Relaxed surfaces of C3Zr4Pb2 (R-3m)

Miller indices refer to the conventional cell with roughly a = 3.4 Å, c = 48.2 Å. A slab's termination, or an adsorbate's site, needn't be the most stable one. Unless it was free, the lattice is the bulk crystal's, which may come from another functional.

A (0001) slab (3 C, 2 Pb and 4 Zr atoms), relaxed in r2SCAN:
9
Lattice="3.3759 0 0 -1.688 2.9236 0 0 0 27.8967" pbc="T T F"
Pb 0 0 7.312
Zr 1.688 0.975 10.031
C 0 1.949 11.172
Zr 0 0 12.646
C 1.688 0.975 13.948
Zr 0 1.949 15.251
C 0 0 16.725
Zr 1.688 0.975 17.866
Pb 0 1.949 20.584

A (01-18) slab (12 C, 8 Pb and 16 Zr atoms), relaxed in r2SCAN with the first 16 atoms held:
36
Lattice="3.3759 0 0 0 17.8497 0 0 0 24.7289" pbc="T T F"
Pb 0 4.949 10.359
C 0 0.789 10.506
Zr 1.688 16.894 10.742
C 0 15.296 11.049
Zr 1.688 13.698 11.357
C 0 11.953 11.593
Pb 0 7.792 11.74
Zr 1.688 10.496 11.969
Zr 0 0.969 12.76
Pb 1.688 3.672 12.989
C 1.688 17.362 13.136
Zr 0 15.617 13.372
C 1.688 14.019 13.679
Zr 0 12.421 13.987
C 1.688 10.676 14.223
Pb 1.688 6.515 14.37
Zr 0 3.443 7.646
Pb 1.688 6.193 7.68
C 1.688 2.037 7.866
Zr 0 0.306 8.273
C 1.688 16.553 8.443
Pb 1.688 9.135 8.839
Zr 0 14.976 8.823
C 1.688 13.219 9.005
Zr 0 11.811 9.313
Zr 1.688 2.274 10.179
Zr 0 9.191 14.55
Zr 1.688 17.504 15.416
C 0 16.096 15.724
Pb 0 2.33 15.89
Zr 1.688 14.339 15.906
C 0 12.762 16.286
Zr 1.688 11.159 16.456
C 0 9.428 16.863
Pb 0 5.272 17.049
Zr 1.688 8.021 17.083

A (01-12) slab (12 C, 8 Pb and 16 Zr atoms), relaxed in r2SCAN:
36
Lattice="3.3759 0 0 0 16.1749 0 0 0 29.8924" pbc="T T F"
Pb 0 5.91 7.285
Zr 1.688 3.349 8.306
C 0 2.183 9.09
Zr 1.688 0.727 10.047
Pb 1.688 5.946 10.202
C 0 15.473 10.704
Zr 0 3.24 11.111
Zr 1.688 14.114 11.539
C 1.688 1.947 11.976
C 0 12.5 12.227
Zr 0 0.413 12.798
Zr 1.688 11.255 12.935
Pb 0 5.54 13.413
Pb 0 8.601 13.369
C 1.688 15.123 13.523
Zr 1.688 2.907 14.031
Zr 0 13.689 14.311
C 0 1.626 14.844
C 1.688 12.083 15.049
Zr 1.688 0.02 15.582
Zr 0 10.802 15.861
C 0 14.761 16.37
Pb 1.688 5.107 16.523
Pb 1.688 8.168 16.479
Zr 0 2.454 16.958
Zr 1.688 13.296 17.094
C 1.688 1.209 17.665
C 0 11.762 17.916
Zr 0 15.77 18.354
Zr 1.688 10.469 18.781
C 1.688 14.411 19.189
Pb 0 7.763 19.691
Zr 0 12.981 19.846
C 1.688 11.526 20.803
Zr 0 10.36 21.586
Pb 1.688 7.799 22.607

A (0 1 -1 11) slab (15 C, 10 Pb and 20 Zr atoms), relaxed in r2SCAN with the first 9 atoms held:
45
Lattice="3.3759 0 0 1.688 19.3066 0 0 0 25.4029" pbc="T T F"
Zr 3.376 11.2 12.444
Pb 3.376 18.099 12.363
Zr 3.376 7.945 12.614
C 1.688 9.706 12.618
C 1.688 6.32 12.701
C 1.688 2.934 12.785
Zr 3.376 4.695 12.788
Zr 3.376 1.439 12.958
Pb 1.688 13.847 13.04
Pb 1.687 2.076 7.241
Zr 3.376 14.323 7.723
C 1.689 12.908 7.759
C 1.688 9.539 7.882
Zr 3.376 11.125 7.931
C 1.688 6.191 7.988
Zr 3.376 7.932 8.048
Pb 1.69 17.055 7.991
Zr 3.376 4.749 8.09
Pb 3.376 0.448 9.613
Zr 1.688 12.826 10.071
Zr 1.688 9.574 10.248
C 3.376 11.283 10.185
C 3.376 4.537 10.341
C 3.376 7.92 10.279
Zr 1.688 6.315 10.376
Zr 1.688 3.065 10.493
Pb 3.379 15.539 10.575
Pb 1.685 16.408 14.827
Zr 1.688 9.575 14.91
Zr 1.688 6.325 15.027
C 3.376 4.72 15.124
C 3.376 8.103 15.062
C 3.376 1.357 15.218
Zr 1.688 3.066 15.155
Zr 3.376 19.121 15.332
Pb 3.376 12.192 15.79
Zr 3.376 7.891 17.313
Zr 3.376 4.708 17.355
C 1.688 6.449 17.415
Pb 3.374 14.892 17.412
Zr 3.376 1.515 17.472
C 1.688 3.101 17.521
C 3.375 19.038 17.644
Zr 1.688 17.624 17.68
Pb 1.689 10.564 18.162

A (01-15) slab (12 C, 8 Pb and 16 Zr atoms), relaxed in r2SCAN with the first 14 atoms held:
36
Lattice="3.3759 0 0 1.688 16.7801 0 0 0 27.1082" pbc="T T F"
Pb 3.376 6.931 11.215
Zr 3.376 14.914 11.601
C 1.688 13.384 12.155
Zr 3.376 11.854 12.709
Pb 1.688 3.058 13.095
C 1.688 10.168 13.216
Zr 3.376 0.352 13.293
Zr 3.376 8.788 13.816
C 3.376 15.752 13.892
Pb 1.688 6.082 14.013
Zr 1.688 14.065 14.399
C 3.376 12.535 14.953
Zr 1.688 11.005 15.507
Pb 3.376 2.209 15.893
Pb 1.688 4.58 7.224
Zr 3.376 1.822 7.729
C 1.688 0.537 8.304
Zr 1.688 15.708 8.983
C 3.376 14.173 9.396
Pb 3.376 3.974 10.04
Zr 1.688 12.69 10.019
Zr 1.688 1.236 10.511
C 3.376 11 10.469
Zr 1.688 9.666 11.003
C 1.688 16.565 11.088
C 3.376 9.354 16.021
Zr 3.376 16.253 16.105
Zr 1.688 7.903 16.597
C 1.688 14.92 16.639
Pb 3.376 5.165 17.068
Zr 3.376 13.23 17.09
C 1.688 11.747 17.713
Zr 3.376 10.211 18.125
C 1.688 8.602 18.804
Zr 3.376 7.318 19.379
Pb 1.688 4.559 19.884
